Relaxed surfaces of Cs4AlGaSb4 (Pnma)

Miller indices refer to the conventional cell with roughly a = 18.3 Å, b = 11.3 Å, c = 8.4 Å. A slab's termination, or an adsorbate's site, needn't be the most stable one. Unless it was free, the lattice is the bulk crystal's, which may come from another functional.

A (100) slab (4 Al, 16 Cs, 4 Ga and 16 Sb atoms), relaxed in r2SCAN:
40
Lattice="8.4569 0 0 0 11.3011 0 0 0 33.5068" pbc="T T F"
Sb 3.854 2.825 8.481
Sb 6.726 2.825 8.457
Cs 1.056 5.683 9.612
Cs 1.056 11.269 9.612
Cs 5.356 6.064 9.95
Cs 5.356 10.888 9.95
Al 3.358 2.825 11.028
Ga 7.263 2.825 10.973
Sb 3.068 8.476 11.719
Sb 7.402 8.476 12.126
Sb 1.055 2.825 12.293
Sb 5.346 2.825 12.692
Al 5.085 8.476 13.375
Ga 1.176 8.476 13.453
Cs 7.46 0.344 14.641
Cs 7.46 5.307 14.641
Cs 3.095 0.649 14.755
Cs 3.095 5.001 14.755
Sb 4.605 8.476 15.945
Sb 1.702 8.476 15.986
Sb 5.93 2.825 17.521
Sb 0.376 2.825 17.562
Cs 7.324 6.3 18.751
Cs 7.324 10.652 18.751
Cs 3.232 5.995 18.866
Cs 3.232 10.957 18.866
Al 0.856 2.825 20.132
Ga 5.404 2.825 20.054
Sb 1.118 8.476 20.815
Sb 5.284 8.476 21.213
Sb 3.174 2.825 21.381
Sb 7.297 2.825 21.788
Ga 3.034 8.476 22.533
Al 7.586 8.476 22.479
Cs 1.128 0.413 23.557
Cs 1.128 5.238 23.557
Cs 5.285 0.032 23.895
Cs 5.285 5.619 23.895
Sb 2.497 8.476 25.049
Sb 8.083 8.476 25.026

A (210) slab (8 Al, 32 Cs, 8 Ga and 32 Sb atoms), relaxed in r2SCAN:
80
Lattice="8.4569 0 0 0 29.092 0 0 0 28.1696" pbc="T T F"
Sb 3.147 3.605 8.304
Sb 1.081 18.151 8.304
Cs 5.306 6.828 8.416
Cs 1.031 6.924 8.387
Cs 7.379 21.374 8.416
Cs 3.198 21.47 8.387
Cs 1.062 13.74 8.585
Cs 3.166 28.286 8.585
Sb 7.413 3.634 8.887
Sb 5.273 18.18 8.887
Cs 5.262 14.246 9.03
Cs 7.423 28.792 9.03
Sb 3.851 10.567 9.217
Sb 6.733 10.556 9.21
Sb 0.378 25.113 9.217
Sb 5.952 25.102 9.21
Ga 1.232 2.756 9.794
Al 5.108 2.773 9.78
Ga 2.997 17.302 9.794
Al 7.578 17.319 9.78
Al 3.32 8.952 11.187
Ga 7.269 8.962 11.169
Al 0.909 23.498 11.187
Ga 5.417 23.508 11.169
Sb 1.721 1.101 11.753
Sb 4.625 1.104 11.754
Sb 2.508 15.647 11.753
Sb 8.06 15.65 11.754
Sb 1.05 8.042 12.126
Sb 3.179 22.588 12.126
Sb 5.313 7.849 12.43
Sb 7.373 22.395 12.43
Cs 1.013 12.014 12.578
Cs 3.216 26.56 12.578
Cs 7.438 4.584 12.684
Cs 5.353 12.136 12.661
Cs 5.248 19.13 12.684
Cs 7.332 26.682 12.661
Cs 3.121 4.693 12.819
Cs 1.108 19.239 12.819
Cs 7.349 1.073 15.351
Cs 5.336 15.619 15.351
Cs 3.209 1.182 15.486
Cs 3.104 8.176 15.509
Cs 1.019 15.728 15.486
Cs 1.125 22.722 15.509
Cs 7.444 8.298 15.592
Cs 5.241 22.844 15.592
Sb 3.144 12.463 15.74
Sb 1.084 27.009 15.74
Sb 7.407 12.27 16.044
Sb 5.278 26.816 16.044
Sb 0.397 4.661 16.416
Sb 5.949 4.665 16.417
Sb 3.832 19.207 16.416
Sb 6.736 19.211 16.417
Ga 1.188 11.35 17.001
Al 5.137 11.36 16.982
Ga 3.04 25.896 17.001
Al 7.548 25.906 16.982
Al 0.879 2.993 18.39
Ga 5.46 3.01 18.376
Al 3.349 17.539 18.39
Ga 7.225 17.556 18.376
Sb 4.606 9.745 18.952
Sb 1.724 9.756 18.959
Sb 2.505 24.302 18.959
Sb 8.079 24.291 18.952
Cs 3.195 6.066 19.14
Cs 1.034 20.612 19.14
Sb 3.184 2.132 19.283
Sb 1.044 16.678 19.283
Cs 7.395 6.572 19.585
Cs 5.291 21.118 19.585
Cs 7.426 13.388 19.782
Cs 3.151 13.484 19.753
Cs 5.259 27.934 19.782
Cs 1.078 28.03 19.753
Sb 7.376 2.16 19.866
Sb 5.309 16.706 19.866

A (310) slab (8 Al, 32 Cs, 8 Ga and 32 Sb atoms), relaxed in r2SCAN with the first 36 atoms held:
80
Lattice="8.4569 0 0 0 38.5347 0 0 0 29.4324" pbc="T T F"
Cs 3.12 17.527 12.588
Cs 7.44 17.773 12.573
Sb 2.519 34.158 12.844
Sb 8.071 34.155 12.85
Cs 5.246 37.776 12.971
Cs 1.108 37.899 13.185
Ga 1.196 21.067 13.3
Al 5.135 21.073 13.288
Ga 7.261 27.41 13.447
Al 3.322 27.404 13.458
Cs 7.349 10.578 13.562
Cs 3.211 10.701 13.776
Sb 0.386 14.322 13.897
Sb 5.938 14.319 13.902
Cs 1.017 30.704 14.173
Cs 5.337 30.951 14.159
Sb 1.078 7.563 14.519
Sb 1.051 26.783 14.609
Sb 5.28 7.399 14.824
Sb 5.307 26.618 14.913
Cs 1.108 3.231 15.274
Cs 5.246 3.478 15.259
Sb 1.71 19.862 15.53
Sb 4.614 19.859 15.536
Cs 7.44 23.481 15.656
Cs 3.12 23.604 15.871
Ga 3.033 6.771 15.986
Al 7.55 6.777 15.974
Al 0.907 13.108 16.144
Ga 5.424 13.114 16.133
Cs 5.337 34.817 16.247
Cs 1.017 34.94 16.462
Sb 3.843 0.027 16.582
Sb 6.747 0.023 16.588
Cs 7.349 16.655 16.845
Cs 3.211 16.408 16.859
Cs 7.378 0.412 8.318
Cs 3.182 0.687 8.421
Sb 0.348 4.103 8.578
Sb 5.951 4.089 8.574
Sb 1.09 35.834 8.925
Sb 5.275 35.997 9.487
Cs 1.07 31.777 10.006
Cs 5.267 32.209 10.285
Cs 3.134 6.056 10.534
Ga 3.002 35.349 10.577
Al 7.584 35.364 10.562
Al 0.873 2.941 10.833
Ga 5.422 2.945 10.81
Cs 5.303 24.805 11.097
Cs 1.035 24.984 11.099
Sb 3.849 28.577 11.198
Sb 6.735 28.561 11.201
Cs 7.314 6.133 11.687
Sb 3.143 21.674 11.721
Sb 3.163 2.466 12.02
Sb 7.409 21.755 12.2
Sb 7.36 2.239 12.358
Sb 3.132 31.943 17.074
Sb 3.181 12.426 17.233
Sb 7.391 31.716 17.413
Sb 7.372 12.507 17.711
Cs 3.085 28.048 17.745
Sb 2.506 5.621 18.232
Sb 8.077 5.604 18.234
Cs 5.264 9.197 18.334
Cs 1.075 9.377 18.335
Ga 1.193 31.236 18.623
Al 5.101 31.241 18.599
Cs 7.363 28.126 18.899
Al 3.356 37.352 18.87
Ga 7.23 37.368 18.855
Cs 1.038 1.972 19.148
Cs 5.299 2.404 19.426
Sb 1.047 36.719 19.945
Sb 5.319 36.883 20.507
Sb 1.723 30.093 20.859
Sb 4.576 30.079 20.854
Cs 7.411 33.495 21.012
Cs 3.149 33.77 21.115

A (110) slab (8 Al, 32 Cs, 8 Ga and 32 Sb atoms), relaxed in r2SCAN with the first 60 atoms held:
80
Lattice="8.4569 0 0 0 21.5221 0 0 0 38.8689" pbc="T T F"
Sb 0.386 20.462 12.533
Sb 5.938 20.457 12.537
Cs 3.12 2.37 12.999
Cs 7.44 2.591 13.109
Cs 5.246 13.791 13.821
Al 0.907 18.288 13.875
Ga 5.424 18.299 13.868
Cs 1.108 13.791 14.068
Sb 3.15 6.501 14.508
Sb 3.177 17.175 14.561
Sb 7.406 6.207 14.69
Sb 7.379 16.881 14.743
Cs 5.337 9.591 15.183
Ga 1.196 5.082 15.383
Al 5.135 5.093 15.376
Cs 1.017 9.591 15.43
Cs 3.211 20.791 16.142
Cs 7.349 21.012 16.252
Sb 1.71 2.925 16.714
Sb 4.614 2.92 16.718
Sb 3.843 12.668 17.342
Sb 6.747 12.663 17.346
Cs 1.108 16.098 17.808
Cs 5.246 16.319 17.918
Cs 7.44 5.997 18.63
Al 3.322 10.494 18.684
Ga 7.261 10.505 18.677
Cs 3.12 5.997 18.877
Sb 1.078 20.229 19.317
Sb 1.051 9.381 19.37
Sb 5.28 19.935 19.499
Sb 5.307 9.087 19.552
Cs 7.349 1.797 19.992
Cs 3.211 1.797 20.239
Ga 3.033 18.811 20.192
Al 7.55 18.822 20.185
Cs 1.017 12.997 20.951
Cs 5.337 13.218 21.061
Sb 8.071 16.648 21.527
Sb 2.519 16.653 21.523
Sb 0.386 4.874 22.151
Sb 5.938 4.869 22.155
Cs 3.12 8.304 22.617
Cs 7.44 8.525 22.727
Cs 5.246 19.725 23.439
Al 0.907 2.7 23.492
Ga 5.424 2.711 23.486
Cs 1.108 19.725 23.686
Sb 3.15 12.435 24.126
Sb 3.177 1.587 24.179
Sb 7.406 12.141 24.307
Sb 7.379 1.293 24.361
Cs 5.337 15.525 24.801
Ga 1.196 11.017 25.001
Al 5.135 11.028 24.994
Cs 1.017 15.525 25.048
Cs 3.211 5.203 25.76
Cs 7.349 5.424 25.87
Sb 1.71 8.859 26.332
Sb 4.614 8.854 26.335
Cs 1.199 11.188 8.221
Sb 5.262 14.191 9.802
Sb 1.092 14.594 9.812
Cs 7.291 17.386 10.473
Al 7.513 13.179 10.613
Cs 3.243 17.548 10.642
Ga 3.069 13.157 10.662
Cs 0.918 7.502 11.629
Sb 2.508 10.932 11.893
Sb 8.064 10.958 11.884
Sb 3.836 18.358 26.985
Sb 6.737 18.384 26.976
Cs 5.146 0.292 27.24
Cs 7.472 11.768 28.227
Ga 7.298 16.159 28.207
Al 3.284 16.137 28.256
Cs 3.063 11.93 28.396
Sb 5.32 14.722 29.057
Sb 1.033 15.125 29.067
Cs 5.428 18.128 30.648
